Relaxed structures from a DFT study of Ge on Mo's site in Mo (Im-3m)

They can include metastable forms and reference structures, such as a clean host or a free molecule. Learned potentials proposed many of the starting structures, and made any amorphous part.

A periodic cell (GeMo215), relaxed in r2SCAN:
216
Lattice="-9.4532 9.4532 9.4532 9.4532 -9.4532 9.4532 9.4532 9.4532 -9.4532" pbc="T T T"
Mo 7.862 7.862 -7.862
Mo 6.303 6.303 -6.303
Mo 9.453 6.297 -6.297
Mo 6.297 9.453 -6.297
Mo 4.727 4.727 -4.727
Mo 7.879 4.729 -4.729
Mo 11.027 4.729 -4.729
Mo 4.729 7.879 -4.729
Mo 7.878 7.878 -4.724
Mo 4.729 11.027 -4.729
Mo 3.15 3.15 -3.15
Mo 6.303 6.303 -3.155
Mo 9.453 6.303 -3.151
Mo 6.303 9.453 -3.151
Mo 6.298 3.15 -3.15
Mo 9.453 3.15 -3.15
Mo 12.608 3.15 -3.15
Mo 3.15 6.298 -3.15
Mo 3.15 9.453 -3.15
Mo 3.15 12.608 -3.15
Mo 1.591 1.591 -1.591
Mo 4.729 1.575 -1.575
Mo 7.877 1.575 -1.575
Mo 11.029 1.575 -1.575
Mo 14.177 1.575 -1.575
Mo 1.575 4.729 -1.575
Mo 4.724 4.724 -1.574
Mo 7.877 4.727 -1.576
Mo 11.029 4.727 -1.576
Mo 1.575 7.877 -1.575
Mo 4.727 7.877 -1.576
Mo 7.878 7.878 -1.576
Mo 1.575 11.029 -1.575
Mo 4.727 11.029 -1.576
Mo 1.575 14.177 -1.575
Ge 0 0 0
Mo 3.119 0 0
Mo 6.286 0 0
Mo 9.453 0 0
Mo 12.621 0 0
Mo 15.788 0 0
Mo 0 3.119 0
Mo 3.156 3.156 0
Mo 6.302 3.151 0
Mo 9.453 3.151 0
Mo 12.604 3.151 0
Mo 0 6.286 0
Mo 3.151 6.302 0
Mo 6.303 6.303 0
Mo 9.453 6.302 0
Mo 0 9.453 0
Mo 3.151 9.453 0
Mo 6.302 9.453 0
Mo 0 12.621 0
Mo 3.151 12.604 0
Mo 0 15.788 0
Mo 1.591 -1.591 1.591
Mo 4.729 -1.575 1.575
Mo 7.877 -1.575 1.575
Mo 11.029 -1.575 1.575
Mo 14.177 -1.575 1.575
Mo -1.591 1.591 1.591
Mo 1.591 1.591 1.591
Mo 4.729 1.575 1.575
Mo 7.877 1.575 1.575
Mo 11.029 1.575 1.575
Mo 14.177 1.575 1.575
Mo -1.575 4.729 1.575
Mo 1.575 4.729 1.575
Mo 4.724 4.724 1.574
Mo 7.877 4.727 1.576
Mo 11.029 4.727 1.576
Mo -1.575 7.877 1.575
Mo 1.575 7.877 1.575
Mo 4.727 7.877 1.576
Mo 7.878 7.878 1.576
Mo -1.575 11.029 1.575
Mo 1.575 11.029 1.575
Mo 4.727 11.029 1.576
Mo -1.575 14.177 1.575
Mo 1.575 14.177 1.575
Mo 6.298 -3.15 3.15
Mo 9.453 -3.15 3.15
Mo 12.608 -3.15 3.15
Mo 0 0 3.119
Mo 6.298 3.15 3.15
Mo 9.453 3.15 3.15
Mo 12.608 3.15 3.15
Mo -3.15 6.298 3.15
Mo 3.15 6.298 3.15
Mo -3.15 9.453 3.15
Mo 3.15 9.453 3.15
Mo -3.15 12.608 3.15
Mo 3.15 12.608 3.15
Mo 3.15 -3.15 3.15
Mo 3.156 0 3.156
Mo 6.302 0 3.151
Mo 9.453 0 3.151
Mo 12.604 0 3.151
Mo -3.15 3.15 3.15
Mo 0 3.156 3.156
Mo 3.15 3.15 3.15
Mo 0 6.302 3.151
Mo 6.303 6.303 3.155
Mo 9.453 6.303 3.151
Mo 0 9.453 3.151
Mo 6.303 9.453 3.151
Mo 0 12.604 3.151
Mo 4.727 -4.727 4.727
Mo 7.879 -4.729 4.729
Mo 11.027 -4.729 4.729
Mo 1.575 -1.575 4.729
Mo 4.724 -1.574 4.724
Mo 7.877 -1.576 4.727
Mo 11.029 -1.576 4.727
Mo -1.575 1.575 4.729
Mo 1.575 1.575 4.729
Mo 4.724 1.574 4.724
Mo 7.877 1.576 4.727
Mo 11.029 1.576 4.727
Mo -4.727 4.727 4.727
Mo -1.574 4.724 4.724
Mo 1.574 4.724 4.724
Mo 4.727 4.727 4.727
Mo 7.879 4.729 4.729
Mo 11.027 4.729 4.729
Mo -4.729 7.879 4.729
Mo -1.576 7.877 4.727
Mo 1.576 7.877 4.727
Mo 4.729 7.879 4.729
Mo 7.878 7.878 4.724
Mo -4.729 11.027 4.729
Mo -1.576 11.029 4.727
Mo 1.576 11.029 4.727
Mo 4.729 11.027 4.729
Mo 6.303 -6.303 6.303
Mo 9.453 -6.297 6.297
Mo 6.303 -3.155 6.303
Mo 9.453 -3.151 6.303
Mo 3.15 -3.15 6.298
Mo 0 0 6.286
Mo 3.151 0 6.302
Mo 6.303 0 6.303
Mo 9.453 0 6.302
Mo -3.15 3.15 6.298
Mo 3.15 3.15 6.298
Mo 0 3.151 6.302
Mo 6.303 3.155 6.303
Mo 9.453 3.151 6.303
Mo -6.303 6.303 6.303
Mo -3.155 6.303 6.303
Mo 0 6.303 6.303
Mo 3.155 6.303 6.303
Mo 6.303 6.303 6.303
Mo 9.453 6.297 6.297
Mo -6.297 9.453 6.297
Mo -3.151 9.453 6.303
Mo 0 9.453 6.302
Mo 3.151 9.453 6.303
Mo 6.297 9.453 6.297
Mo 7.862 -7.862 7.862
Mo 4.729 -4.729 7.879
Mo 7.878 -4.724 7.878
Mo 1.575 -1.575 7.877
Mo 4.727 -1.576 7.877
Mo 7.878 -1.576 7.878
Mo -1.575 1.575 7.877
Mo 1.575 1.575 7.877
Mo 4.727 1.576 7.877
Mo 7.878 1.576 7.878
Mo -4.729 4.729 7.879
Mo -1.576 4.727 7.877
Mo 1.576 4.727 7.877
Mo 4.729 4.729 7.879
Mo 7.878 4.724 7.878
Mo -7.862 7.862 7.862
Mo -4.724 7.878 7.878
Mo -1.576 7.878 7.878
Mo 1.576 7.878 7.878
Mo 4.724 7.878 7.878
Mo 7.862 7.862 7.862
Mo 6.297 -6.297 9.453
Mo 6.303 -3.151 9.453
Mo 3.15 -3.15 9.453
Mo 0 0 9.453
Mo 3.151 0 9.453
Mo 6.302 0 9.453
Mo -3.15 3.15 9.453
Mo 3.15 3.15 9.453
Mo 0 3.151 9.453
Mo 6.303 3.151 9.453
Mo -6.297 6.297 9.453
Mo -3.151 6.303 9.453
Mo 0 6.302 9.453
Mo 3.151 6.303 9.453
Mo 6.297 6.297 9.453
Mo 4.729 -4.729 11.027
Mo 1.575 -1.575 11.029
Mo 4.727 -1.576 11.029
Mo -1.575 1.575 11.029
Mo 1.575 1.575 11.029
Mo 4.727 1.576 11.029
Mo -4.729 4.729 11.027
Mo -1.576 4.727 11.029
Mo 1.576 4.727 11.029
Mo 4.729 4.729 11.027
Mo 3.15 -3.15 12.608
Mo 0 0 12.621
Mo 3.151 0 12.604
Mo -3.15 3.15 12.608
Mo 3.15 3.15 12.608
Mo 0 3.151 12.604
Mo 1.575 -1.575 14.177
Mo -1.575 1.575 14.177
Mo 1.575 1.575 14.177
Mo 0 0 15.788
